Relaxed crystal structures

CsSb (P212121), relaxed in PBE:
{"group": "P2_12_12_1", "cell": {"a": 7.549, "b": 7.818, "c": 13.533}, "sites": [["Cs", "4a", 0.0952, 0.1031, 0.4184], ["Cs", "4a", 0.1712, 0.3476, 0.788], ["Sb", "4a", 0.0892, 0.566, 0.5322], ["Sb", "4a", 0.172, 0.1787, 0.1123]]}

Cs3Sb (P63/mmc), relaxed in PBE:
{"group": "P6_3/mmc", "cell": {"a": 6.708, "c": 11.867}, "sites": [["Sb", "2c", "1/3", "2/3", 0.25], ["Cs", "2b", 0, 0, 0.25], ["Cs", "4f", "1/3", "2/3", 0.5813]]}

Cs4CdSb2 (R-3m), relaxed in PBE:
{"group": "R-3m", "cell": {"a": 6.65, "c": 31.457}, "sites": [["Cd", "3a", 0, 0, 0], ["Sb", "6c", 0, 0, 0.0857], ["Cs", "6c", 0, 0, 0.2082], ["Cs", "6c", 0, 0, 0.382]]}

Cs4CaSb2 (R-3m), relaxed in PBE:
{"group": "R-3m", "cell": {"a": 6.791, "c": 33.19}, "sites": [["Ca", "3a", 0, 0, 0], ["Sb", "6c", 0, 0, 0.0898], ["Cs", "6c", 0, 0, 0.2078], ["Cs", "6c", 0, 0, 0.4045]]}

Cs4MgSb2 (R-3m), relaxed in PBE:
{"group": "R-3m", "cell": {"a": 6.689, "c": 31.357}, "sites": [["Mg", "3a", 0, 0, 0], ["Sb", "6c", 0, 0, 0.0854], ["Cs", "6c", 0, 0, 0.2089], ["Cs", "6c", 0, 0, 0.3847]]}

K5CuSb2 (R-3m), relaxed in PBE:
{"group": "R-3m", "cell": {"a": 6, "c": 28.43}, "sites": [["Cu", "3a", 0, 0, 0], ["Sb", "6c", 0, 0, 0.0884], ["K", "6c", 0, 0, 0.2172], ["K", "6c", 0, 0, 0.3656], ["K", "3b", 0, 0, 0.5]]}

Cs4CdSb2 (P63/mmc), relaxed in PBE:
{"group": "P6_3/mmc", "cell": {"a": 6.76, "c": 20.719}, "sites": [["Cd", "2c", "1/3", "2/3", 0.25], ["Sb", "4f", "1/3", "2/3", 0.1185], ["Cs", "4f", "1/3", "2/3", 0.9341], ["Cs", "4e", 0, 0, 0.1492]]}
